Relaxed crystal structures

AlF3 (P6/mmm), relaxed in r2SCAN:
{"group": "P6/mmm", "cell": {"a": 9.542, "c": 3.597}, "sites": [["Al", "6l", 0.2111, 0.4222, 0], ["F", "6m", 0.2111, 0.4222, 0.5], ["F", "6j", 0.2693, 0, 0], ["F", "6l", 0.4211, 0.8422, 0]]}

AlF3 (Cmmm), relaxed in r2SCAN:
{"group": "Cmmm", "cell": {"a": 6.979, "b": 17.525, "c": 3.599}, "sites": [["Al", "4e", 0.25, 0.25, 0], ["Al", "4i", 0, 0.0802, 0], ["F", "4g", 0.1664, 0, 0], ["F", "4i", 0, 0.2754, 0], ["F", "8p", 0.1872, 0.1502, 0], ["F", "4f", 0.25, 0.25, 0.5], ["F", "4j", 0, 0.0824, 0.5]]}

AlF3 (P21/m), relaxed in r2SCAN:
{"group": "P2_1/m", "cell": {"a": 6.928, "b": 7.1, "c": 9.4, "beta": 111.56}, "sites": [["Al", "2a", 0, 0, 0], ["Al", "2b", 0.5, 0, 0], ["Al", "4f", 0.0787, 0.0002, 0.6606], ["F", "2e", 0.0302, 0.25, 0.9822], ["F", "2e", 0.036, 0.25, 0.6637], ["F", "2e", 0.4938, 0.25, 0.0311], ["F", "2e", 0.875, 0.25, 0.3343], ["F", "4f", 0.0381, 0.0299, 0.1991], ["F", "4f", 0.1659, 0.0272, 0.5008], ["F", "4f", 0.2755, 0.5305, 0.0512], ["F", "4f", 0.3338, 0.0313, 0.8024]]}

AlF3 (Pmmn), relaxed in r2SCAN:
{"group": "Pmmn", "origin": 2, "cell": {"a": 17.485, "b": 7.101, "c": 6.929}, "sites": [["Al", "4c", 0, 0, 0], ["Al", "4d", 0, 0, 0.5], ["Al", "8g", 0.1697, 1, 0.7522], ["F", "4f", 0.9912, 0.25, 0.039], ["F", "4f", 0.8317, 0.25, 0.2041], ["F", "4f", 0.0155, 0.25, 0.4784], ["F", "4f", 0.167, 0.25, 0.7081], ["F", "8g", 0.0995, 0.0297, 0.9387], ["F", "4e", 0.25, 0.0281, 0.9173], ["F", "4e", 0.25, 0.9739, 0.5865], ["F", "8g", 0.0256, 0.5305, 0.25], ["F", "8g", 0.9012, 0.0314, 0.4324]]}

AlF3 (P21/m), relaxed in r2SCAN:
{"group": "P2_1/m", "cell": {"a": 6.915, "b": 7.094, "c": 14.736, "beta": 89.85}, "sites": [["Al", "2a", 0, 0, 0], ["Al", "4f", 0.7513, 0, 0.2034], ["Al", "4f", 0.2504, 0, 0.2034], ["Al", "4f", 0.502, -0.0002, 0.4047], ["F", "2e", 0.7907, 0.25, 0.1924], ["F", "2e", 0.711, 0.75, 0.214], ["F", "2e", 0.2296, 0.25, 0.2226], ["F", "2e", 0.2721, 0.75, 0.184], ["F", "2e", 0.4565, 0.25, 0.4018], ["F", "2e", 0.5479, 0.75, 0.4031], ["F", "2e", 0.9543, 0.25, -0.0015], ["F", "4f", 0.6887, 0.0309, 0.3213], ["F", "4f", 0.8157, 0.97, 0.0857], ["F", "4f", 0.0006, 0.969, 0.2349], ["F", "4f", 0.501, 0.0305, 0.1723], ["F", "4f", 0.1802, 0.033, 0.0868], ["F", "4f", 0.3185, 0.9672, 0.3204], ["F", "4f", 0.6656, 0.0282, 0.5005]]}
